Relaxed structures: I4/mmm VNi3(101) on I4/mmm MoSi2(101)

5 cells of VNi3(101) on 5 of MoSi2(101), with [1-3-1] along [1-3-1]; the film is strained by +0.5% and −2.5% in the plane and +1.2% along its normal. The learned potential PET-MAD placed the film on the substrate, for up to three pairs of terminations. DFT then relaxed up to 6 Å on each side of the interface, with the rest of the substrate held and the rest of the film rigid, and the same atoms of each slab alone.

The interface (20 Mo, 60 Ni, 40 Si and 20 V atoms), relaxed in r2SCAN+rVV10:
140
Lattice="4.7969 4.2231 0 -6.3958 8.4462 0 0 0 38.4" pbc="T T F"
Si -1.599 3.076 7.521
Si 1.599 3.076 7.521
Si -3.197 7.299 7.521
Si 0 7.299 7.521
Si -1.599 11.523 7.521
Mo -3.196 4.865 8.418
Mo 0.002 4.865 8.418
Mo 3.2 4.865 8.418
Mo -4.795 9.088 8.418
Mo -1.597 9.088 8.418
Si 0.002 2.41 9.324
Si -4.795 6.633 9.324
Si -1.597 6.633 9.324
Si 1.601 6.633 9.324
Si -3.196 10.857 9.324
Si 0 0.005 10.297
Si -1.599 4.228 10.297
Si 1.599 4.228 10.297
Si -3.198 8.451 10.297
Si 0 8.451 10.297
Mo 1.599 1.795 11.319
Mo -3.198 6.018 11.319
Mo 0 6.018 11.319
Mo 3.198 6.018 11.319
Mo -1.599 10.241 11.319
Si 0 3.598 12.289
Si 3.198 3.598 12.289
Si -4.797 7.821 12.289
Si -1.599 7.821 12.289
Si 1.599 7.821 12.289
Si -0.001 9.655 13.246
Si -0.013 1.202 13.272
Si -1.58 5.422 13.254
Si 1.601 5.419 13.281
Si -3.202 9.658 13.267
Mo -3.177 7.237 14.225
Mo 0.016 7.218 14.236
Mo -1.609 2.988 14.28
Mo 1.579 2.991 14.285
Mo -1.604 11.469 14.257
Si -3.178 4.807 15.143
Si -4.821 9.055 15.25
Si -1.583 9.06 15.203
Si -0.011 4.785 15.269
Si 3.161 4.785 15.306
Si -4.786 6.67 16.137
Si -1.464 6.622 16.22
Si -0.114 2.349 16.288
Si -3.188 10.844 16.267
Si 1.549 6.575 16.379
Mo -3.145 8.43 17.081
Mo 0.059 8.493 17.06
Mo 1.503 4.072 17.216
Mo -1.647 4.213 17.197
Mo -1.614 12.63 17.261
Si -3.072 6.093 17.94
Si 1.593 1.635 18.362
Si -0.659 10.577 18.559
Si 2.789 5.26 18.809
V -0.515 2.866 18.862
Si -1.37 7.719 18.872
V 0.195 5.666 18.956
V -2.865 11.333 19.199
V -3.735 8.06 19.489
V 0.814 8.723 19.494
Ni 1.341 3.669 19.997
Ni -5.941 8.731 19.957
Ni -2.222 6.016 20.091
Ni 2.014 6.921 20.116
Ni -1.718 9.438 20.243
Ni -0.972 4.102 20.88
Ni -4.598 6.475 20.934
Ni -3.986 10.02 20.884
Ni 3.166 4.924 21.008
Ni -0.407 7.395 20.978
Ni 0.214 2.103 21.68
Ni 0.853 5.434 21.676
Ni -2.743 7.892 21.742
Ni -2.071 11.35 21.692
Ni -3.275 4.545 21.773
V 2.049 3.435 22.488
V 2.711 6.786 22.52
V -5.032 8.454 22.471
V -1.461 5.91 22.551
V -0.852 9.266 22.566
Ni -0.249 3.914 23.285
Ni 3.919 4.754 23.312
Ni -3.79 6.417 23.308
Ni 0.389 7.272 23.318
Ni -3.154 9.803 23.258
Ni 0.968 1.88 24.063
Ni -2.54 4.403 24.118
Ni 1.611 5.252 24.071
Ni -1.911 7.777 24.095
Ni -1.279 11.168 24.069
Ni -1.32 2.377 24.887
Ni 2.837 3.222 24.887
Ni -0.68 5.756 24.887
Ni -4.198 8.29 24.887
Ni -0.041 9.134 24.887
V -0.096 0.347 25.675
V 0.543 3.725 25.675
V -2.974 6.259 25.675
V 1.183 7.104 25.675
V -2.335 9.637 25.675
Ni 1.771 1.695 26.438
Ni -1.747 4.229 26.438
Ni 2.41 5.074 26.438
Ni -1.107 7.607 26.438
Ni -0.468 10.986 26.438
Ni -0.514 2.199 27.23
Ni 0.126 5.577 27.23
Ni -3.392 8.111 27.23
Ni 0.765 8.956 27.23
Ni -2.752 11.489 27.23
Ni 1.352 3.55 27.99
Ni -2.166 6.083 27.99
Ni 1.992 6.928 27.99
Ni -5.683 8.617 27.99
Ni -1.526 9.462 27.99
V -0.951 4.05 28.858
V 3.206 4.895 28.858
V -4.469 6.584 28.858
V -0.312 7.429 28.858
V -3.829 9.962 28.858
Ni 0.298 2.021 29.559
Ni -3.219 4.554 29.559
Ni 0.938 5.399 29.559
Ni -2.58 7.933 29.559
Ni -1.94 11.311 29.559
Ni 2.149 3.366 30.368
Ni -1.368 5.899 30.368
Ni 2.789 6.744 30.368
Ni -4.886 8.433 30.368
Ni -0.729 9.278 30.368
Ni -0.149 3.881 30.995
Ni 4.008 4.726 30.995
Ni -3.667 6.415 30.995
Ni 0.49 7.259 30.995
Ni -3.027 9.793 30.995

The strained slab of I4/mmm VNi3(101) alone (60 Ni and 20 V atoms), relaxed in r2SCAN+rVV10:
80
Lattice="4.7969 4.2231 0 -6.3958 8.4462 0 0 0 25.6" pbc="T T F"
V -0.525 2.299 7.061
V 0.115 5.677 7.061
V -3.403 8.211 7.061
V 0.753 9.056 7.061
V -2.764 11.59 7.061
Ni 1.254 3.688 7.636
Ni -2.264 6.222 7.636
Ni 1.893 7.067 7.635
Ni -5.782 8.756 7.635
Ni -1.624 9.601 7.635
Ni -1.044 4.193 8.423
Ni 3.114 5.038 8.423
Ni -4.561 6.727 8.423
Ni -0.404 7.571 8.423
Ni -3.922 10.105 8.423
Ni 0.21 2.159 9.252
Ni -3.307 4.693 9.252
Ni 0.85 5.538 9.252
Ni -2.668 8.071 9.252
Ni -2.028 11.45 9.252
V 2.08 3.506 10.065
V -1.438 6.04 10.065
V 2.719 6.884 10.066
V -4.956 8.573 10.066
V -0.799 9.418 10.065
Ni -0.213 4.01 10.835
Ni 3.944 4.854 10.835
Ni -3.731 6.544 10.835
Ni 0.427 7.388 10.835
Ni -3.091 9.922 10.835
Ni 1.02 1.982 11.614
Ni -2.498 4.516 11.614
Ni 1.66 5.361 11.614
Ni -1.858 7.894 11.614
Ni -1.218 11.273 11.614
Ni -1.273 2.488 12.42
Ni 2.884 3.333 12.42
Ni -0.634 5.867 12.42
Ni -4.151 8.4 12.42
Ni 0.006 9.245 12.42
V -0.049 0.457 13.209
V 0.59 3.836 13.209
V -2.928 6.37 13.209
V 1.23 7.214 13.209
V -2.288 9.748 13.209
Ni 1.818 1.806 13.971
Ni -1.7 4.34 13.971
Ni 2.457 5.184 13.971
Ni -1.06 7.718 13.971
Ni -0.421 11.097 13.971
Ni -0.467 2.309 14.763
Ni 0.173 5.688 14.763
Ni -3.345 8.222 14.763
Ni 0.812 9.066 14.763
Ni -2.706 11.6 14.763
Ni 1.399 3.66 15.523
Ni -2.119 6.194 15.523
Ni 2.039 7.039 15.523
Ni -5.636 8.728 15.523
Ni -1.479 9.573 15.523
V -0.904 4.161 16.391
V 3.253 5.005 16.391
V -4.422 6.695 16.391
V -0.265 7.539 16.391
V -3.782 10.073 16.391
Ni 0.345 2.131 17.092
Ni -3.172 4.665 17.092
Ni 0.985 5.51 17.092
Ni -2.533 8.044 17.092
Ni -1.893 11.422 17.092
Ni -1.961 2.632 17.901
Ni 2.196 3.476 17.901
Ni -1.322 6.01 17.901
Ni -4.839 8.544 17.901
Ni -0.682 9.389 17.901
Ni -0.102 3.992 18.528
Ni 4.055 4.836 18.528
Ni -3.62 6.526 18.528
Ni 0.537 7.37 18.528
Ni -2.98 9.904 18.528

The interface (20 Mo, 60 Ni, 40 Si and 20 V atoms), relaxed in r2SCAN+rVV10:
140
Lattice="4.7969 4.2231 0 -6.3958 8.4462 0 0 0 38.4" pbc="T T F"
Si -1.599 3.076 7.514
Si 1.599 3.076 7.514
Si -3.197 7.299 7.514
Si 0 7.299 7.514
Si -1.599 11.523 7.514
Mo -3.196 4.865 8.41
Mo 0.002 4.865 8.41
Mo 3.2 4.865 8.41
Mo -4.795 9.088 8.41
Mo -1.597 9.088 8.41
Si 0.002 2.41 9.316
Si -4.795 6.633 9.316
Si -1.597 6.633 9.316
Si 1.601 6.633 9.316
Si -3.196 10.857 9.316
Si 0 0.005 10.289
Si -1.599 4.228 10.289
Si 1.599 4.228 10.289
Si -3.198 8.451 10.289
Si 0 8.451 10.289
Mo 1.599 1.795 11.311
Mo -3.198 6.018 11.311
Mo 0 6.018 11.311
Mo 3.198 6.018 11.311
Mo -1.599 10.241 11.311
Si 0 3.598 12.281
Si 3.198 3.598 12.281
Si -4.797 7.821 12.281
Si -1.599 7.821 12.281
Si 1.599 7.821 12.281
Si 0.001 9.653 13.243
Si -0.009 1.2 13.26
Si -1.58 5.412 13.253
Si 1.594 5.408 13.267
Si -3.203 9.652 13.257
Mo -3.172 7.223 14.223
Mo 0.008 7.214 14.237
Mo -1.611 11.464 14.229
Mo -1.614 2.987 14.278
Mo 1.582 2.993 14.252
Si -3.146 4.796 15.192
Si -1.594 9.067 15.202
Si -0.005 4.759 15.319
Si 3.155 4.768 15.266
Si -4.799 9.044 15.252
Si -4.811 6.672 16.132
Si -0.055 2.338 16.231
Si -1.521 6.598 16.171
Si 1.541 6.623 16.25
Si -3.174 10.82 16.271
Mo 0.027 8.532 17.017
Mo 4.77 4.237 17.145
Mo -3.13 8.376 17.069
Mo 1.536 3.995 17.235
Mo -1.601 4.14 17.305
Si -3.117 5.954 17.963
Si 2.66 5.801 18.206
Si -4.666 9.952 18.341
Si -0.638 10.788 18.509
Si -1.162 7.294 18.686
Ni -0.258 2.335 18.885
Ni -2.818 11.091 18.885
Ni 0.273 5.469 19.068
Ni -3.41 7.799 19.42
Ni 0.852 8.545 19.367
Ni -5.688 8.472 19.868
Ni -1.464 9.221 19.925
Ni 1.56 3.456 19.955
Ni -2.019 5.752 20.031
Ni 2.246 6.771 20.105
V -0.731 3.901 20.723
V 3.37 4.72 20.689
V -3.723 9.787 20.799
V -4.342 6.246 20.879
V -0.14 7.167 20.974
Ni 0.415 1.86 21.51
Ni -1.843 11.088 21.503
Ni 1.09 5.203 21.582
Ni -2.465 7.696 21.617
Ni -3.095 4.33 21.671
Ni 2.288 3.184 22.336
Ni -4.781 8.232 22.292
Ni -1.244 5.663 22.415
Ni 2.956 6.547 22.397
Ni -0.633 9.068 22.401
Ni 0.018 3.669 23.147
Ni 4.155 4.514 23.103
Ni -2.902 9.583 23.138
Ni -3.542 6.2 23.176
Ni 0.648 7.025 23.204
V 1.216 1.635 23.908
V 1.88 5.011 23.945
V -1.034 10.949 23.929
V -2.283 4.156 23.989
V -1.662 7.538 23.967
Ni -1.076 2.139 24.736
Ni 3.082 2.984 24.736
Ni -0.436 5.518 24.736
Ni -3.954 8.052 24.736
Ni 0.203 8.896 24.736
Ni 0.793 3.489 25.53
Ni -2.724 6.023 25.53
Ni 1.433 6.868 25.53
Ni -6.242 8.557 25.53
Ni -2.085 9.402 25.53
Ni -1.491 3.993 26.308
Ni 2.666 4.837 26.308
Ni -0.851 7.371 26.308
Ni -4.369 9.905 26.308
Ni -0.212 10.75 26.308
V -0.262 1.964 27.075
V 0.377 5.342 27.075
V -3.14 7.876 27.075
V 1.017 8.721 27.075
V -2.501 11.255 27.075
Ni 1.597 3.312 27.879
Ni -1.921 5.846 27.879
Ni 2.236 6.691 27.879
Ni -5.438 8.38 27.879
Ni -1.281 9.225 27.879
Ni -0.707 3.826 28.67
Ni 3.45 4.671 28.67
Ni -4.225 6.36 28.67
Ni -0.068 7.205 28.67
Ni -3.585 9.738 28.67
Ni 0.536 1.791 29.481
Ni -2.982 4.325 29.481
Ni 1.175 5.169 29.481
Ni -2.342 7.703 29.481
Ni -1.703 11.081 29.481
V 2.38 3.145 30.204
V -1.138 5.678 30.204
V 3.019 6.523 30.204
V -4.656 8.212 30.204
V -0.498 9.057 30.204
Ni 0.031 3.66 30.944
Ni 4.188 4.505 30.944
Ni -3.487 6.194 30.944
Ni 0.67 7.038 30.944
Ni -2.848 9.572 30.944

The strained slab of I4/mmm VNi3(101) alone (60 Ni and 20 V atoms), relaxed in r2SCAN+rVV10:
80
Lattice="4.7969 4.2231 0 -6.3958 8.4462 0 0 0 25.6" pbc="T T F"
Ni -0.325 1.987 6.948
Ni 0.316 5.367 6.949
Ni -3.203 7.899 6.949
Ni 0.955 8.745 6.949
Ni -2.563 11.279 6.948
Ni 1.551 3.353 7.742
Ni -1.967 5.886 7.742
Ni 2.19 6.732 7.742
Ni -5.485 8.421 7.742
Ni -1.328 9.265 7.742
V -0.784 3.863 8.384
V 3.373 4.708 8.385
V -4.302 6.397 8.385
V -0.145 7.242 8.385
V -3.662 9.776 8.384
Ni 0.438 1.833 9.274
Ni -3.079 4.366 9.275
Ni 1.078 5.211 9.275
Ni -2.44 7.745 9.274
Ni -1.8 11.123 9.274
Ni 2.295 3.185 10.059
Ni -1.223 5.719 10.059
Ni 2.935 6.563 10.059
Ni -4.74 8.252 10.059
Ni -0.583 9.097 10.059
Ni 0.001 3.692 10.828
Ni 4.158 4.537 10.828
Ni -3.517 6.226 10.828
Ni 0.641 7.071 10.828
Ni -2.877 9.605 10.827
V 1.226 1.664 11.603
V -2.292 4.197 11.603
V 1.866 5.042 11.602
V -1.652 7.576 11.603
V -1.013 10.954 11.603
Ni -1.069 2.167 12.409
Ni 3.088 3.011 12.409
Ni -0.43 5.545 12.409
Ni -3.947 8.079 12.409
Ni 0.21 8.923 12.409
Ni 0.8 3.517 13.202
Ni -2.718 6.051 13.202
Ni 1.44 6.895 13.202
Ni -6.235 8.584 13.202
Ni -2.078 9.429 13.202
Ni -1.484 4.02 13.98
Ni 2.673 4.865 13.98
Ni -0.845 7.398 13.98
Ni -4.362 9.932 13.98
Ni -0.205 10.777 13.98
V -0.255 1.991 14.748
V 0.384 5.37 14.748
V -3.134 7.904 14.748
V 1.024 8.748 14.748
V -2.494 11.282 14.748
Ni 1.604 3.34 15.552
Ni -1.914 5.873 15.552
Ni 2.243 6.718 15.552
Ni -5.432 8.407 15.552
Ni -1.275 9.252 15.552
Ni -0.701 3.853 16.343
Ni 3.457 4.698 16.343
Ni -4.218 6.387 16.343
Ni -0.061 7.232 16.343
Ni -3.579 9.766 16.343
Ni 0.542 1.818 17.154
Ni -2.975 4.352 17.154
Ni 1.182 5.196 17.154
Ni -2.336 7.73 17.154
Ni -1.696 11.109 17.154
V 2.386 3.172 17.877
V -1.131 5.706 17.877
V 3.026 6.55 17.877
V -4.649 8.24 17.877
V -0.492 9.084 17.877
Ni 0.037 3.687 18.617
Ni 4.194 4.532 18.617
Ni -3.481 6.221 18.617
Ni 0.677 7.066 18.617
Ni -2.841 9.6 18.617

The interface (20 Mo, 60 Ni, 40 Si and 20 V atoms), relaxed in r2SCAN+rVV10:
140
Lattice="4.7969 4.2231 0 -6.3958 8.4462 0 0 0 38.4" pbc="T T F"
Si -1.599 3.076 7.429
Si 1.599 3.076 7.429
Si -3.197 7.299 7.429
Si 0 7.299 7.429
Si -1.599 11.523 7.429
Mo -3.196 4.865 8.325
Mo 0.002 4.865 8.325
Mo 3.2 4.865 8.325
Mo -4.795 9.088 8.325
Mo -1.597 9.088 8.325
Si 0.002 2.41 9.231
Si -4.795 6.633 9.231
Si -1.597 6.633 9.231
Si 1.601 6.633 9.231
Si -3.196 10.857 9.231
Si 0 0.005 10.204
Si -1.599 4.228 10.204
Si 1.599 4.228 10.204
Si -3.198 8.451 10.204
Si 0 8.451 10.204
Mo 1.599 1.795 11.226
Mo -3.198 6.018 11.226
Mo 0 6.018 11.226
Mo 3.198 6.018 11.226
Mo -1.599 10.241 11.226
Si 0 3.598 12.197
Si 3.198 3.598 12.197
Si -4.797 7.821 12.197
Si -1.599 7.821 12.197
Si 1.599 7.821 12.197
Si 0.004 1.194 13.18
Si -1.602 5.421 13.16
Si 1.609 5.416 13.172
Si -3.191 9.638 13.181
Si -0.01 9.65 13.178
Mo -1.599 2.99 14.142
Mo -3.209 7.225 14.148
Mo 0.001 7.223 14.134
Mo 1.616 2.995 14.182
Mo -1.598 11.446 14.179
Si -3.222 4.82 15.121
Si 0.009 4.79 15.117
Si 3.218 4.786 15.186
Si -4.793 9.011 15.169
Si -1.597 9.02 15.2
Si -0.026 2.366 16.12
Si -1.601 6.617 16.06
Si 1.608 6.599 16.114
Si -4.857 6.61 16.238
Si -3.125 10.834 16.17
Mo -1.605 4.164 16.972
Mo 0.046 8.361 17.029
Mo 1.591 4.175 17.117
Mo -3.224 8.328 17.098
Mo -0.021 0.041 17.192
Si 1.605 1.818 17.883
Si -0.027 5.868 17.86
Si -2.937 5.92 18.012
Si 3.112 6.152 18.126
Ni -4.918 6.661 18.726
Si -1.509 9.117 18.736
Ni -0.65 3.709 19.319
Ni 3.196 4.323 19.347
Ni -0.28 7.212 19.506
Ni -3.649 9.451 19.529
V -3.14 4.311 19.858
V 0.301 1.492 19.998
V 1.01 5.107 20.089
V -2.691 7.327 20.095
V -1.993 11.021 20.23
Ni 2.838 6.447 20.756
Ni 2.118 2.931 20.9
Ni -1.281 5.509 20.892
Ni -4.884 7.987 20.906
Ni -0.725 9 20.932
Ni -0.093 3.472 21.661
Ni 3.977 4.395 21.679
Ni -3.626 5.983 21.718
Ni 0.566 6.937 21.686
Ni -3.006 9.372 21.773
Ni -2.378 3.999 22.447
Ni 1.74 4.885 22.44
Ni 1.087 1.436 22.469
Ni -1.752 7.376 22.456
Ni -1.146 10.773 22.514
V -0.53 5.355 23.239
V -1.191 2.004 23.261
V 2.953 2.806 23.258
V -4.062 7.871 23.291
V 0.096 8.723 23.305
Ni 0.673 3.328 24.026
Ni -2.837 5.853 24.044
Ni 1.312 6.708 24.043
Ni -1.585 12.622 24.049
Ni -2.2 9.231 24.063
Ni -1.617 3.831 24.843
Ni 2.54 4.676 24.843
Ni -0.978 7.21 24.843
Ni -4.496 9.744 24.843
Ni -0.338 10.588 24.843
Ni -0.385 1.802 25.637
Ni 0.254 5.18 25.637
Ni -3.263 7.714 25.637
Ni 0.894 8.559 25.637
Ni -2.624 11.093 25.637
V 1.479 3.15 26.411
V -2.039 5.684 26.411
V 2.118 6.529 26.411
V -5.557 8.218 26.411
V -1.4 9.063 26.411
Ni -0.809 3.654 27.201
Ni 3.348 4.499 27.201
Ni -4.327 6.188 27.201
Ni -0.17 7.033 27.201
Ni -3.687 9.566 27.201
Ni 0.413 1.628 27.966
Ni -3.105 4.162 27.966
Ni 1.052 5.007 27.966
Ni -2.466 7.54 27.966
Ni -1.826 10.919 27.966
Ni 2.276 2.978 28.735
Ni -1.241 5.512 28.735
Ni 2.916 6.357 28.735
Ni -4.759 8.046 28.735
Ni -0.602 8.891 28.735
V -0.006 3.479 29.624
V 4.151 4.324 29.624
V -3.524 6.013 29.624
V 0.634 6.857 29.624
V -2.884 9.391 29.624
Ni 1.188 1.451 30.26
Ni -2.329 3.985 30.26
Ni 1.828 4.83 30.26
Ni -1.69 7.363 30.26
Ni -1.05 10.742 30.26
Ni -1.109 1.977 31.052
Ni 3.049 2.822 31.052
Ni -0.469 5.356 31.052
Ni -3.987 7.89 31.052
Ni 0.171 8.734 31.052

The strained slab of I4/mmm VNi3(101) alone (60 Ni and 20 V atoms), relaxed in r2SCAN+rVV10:
80
Lattice="4.7969 4.2231 0 -6.3958 8.4462 0 0 0 25.6" pbc="T T F"
Ni 3.331 4.513 6.95
Ni -4.344 6.202 6.95
Ni -0.187 7.047 6.95
Ni -3.704 9.58 6.95
Ni -0.826 3.668 6.95
V 0.358 1.649 7.721
V -3.159 4.183 7.721
V 0.998 5.027 7.721
V -2.52 7.561 7.721
V -1.88 10.94 7.721
Ni 2.181 3.006 8.408
Ni -1.337 5.54 8.408
Ni 2.821 6.385 8.408
Ni -4.854 8.074 8.408
Ni -0.697 8.919 8.408
Ni -0.091 3.505 9.238
Ni 4.066 4.35 9.238
Ni -3.609 6.039 9.238
Ni 0.548 6.884 9.238
Ni -2.969 9.417 9.238
Ni 1.136 1.48 10.033
Ni -2.382 4.014 10.033
Ni 1.776 4.859 10.033
Ni -1.742 7.392 10.033
Ni -1.102 10.771 10.033
V -1.167 1.985 10.836
V 2.991 2.83 10.836
V -0.527 5.364 10.836
V -4.045 7.898 10.836
V 0.112 8.742 10.836
Ni 0.693 3.335 11.608
Ni -2.825 5.869 11.608
Ni 1.332 6.714 11.608
Ni -6.343 8.403 11.608
Ni -2.186 9.248 11.608
Ni -1.594 3.841 12.405
Ni 2.563 4.686 12.405
Ni -0.955 7.219 12.405
Ni -4.472 9.753 12.405
Ni -0.315 10.598 12.405
Ni -0.362 1.811 13.2
Ni 0.278 5.19 13.2
Ni -3.24 7.724 13.2
Ni 0.917 8.568 13.2
Ni -2.6 11.102 13.2
V 1.502 3.16 13.974
V -2.016 5.694 13.974
V 2.141 6.538 13.974
V -5.533 8.228 13.974
V -1.376 9.072 13.974
Ni -0.786 3.664 14.764
Ni 3.371 4.508 14.764
Ni -4.304 6.197 14.764
Ni -0.146 7.042 14.764
Ni -3.664 9.576 14.764
Ni 0.436 1.638 15.528
Ni -3.082 4.171 15.528
Ni 1.075 5.016 15.528
Ni -2.442 7.55 15.528
Ni -1.803 10.928 15.528
Ni 2.3 2.988 16.297
Ni -1.218 5.522 16.297
Ni 2.939 6.366 16.297
Ni -4.736 8.056 16.297
Ni -0.578 8.9 16.297
V 0.017 3.489 17.186
V 4.175 4.333 17.186
V -3.5 6.022 17.186
V 0.657 6.867 17.186
V -2.861 9.401 17.186
Ni 1.212 1.461 17.823
Ni -2.306 3.994 17.823
Ni 1.851 4.839 17.823
Ni -1.666 7.373 17.823
Ni -1.027 10.751 17.823
Ni -1.085 1.987 18.614
Ni 3.072 2.831 18.614
Ni -0.446 5.365 18.614
Ni -3.963 7.899 18.614
Ni 0.194 8.744 18.614
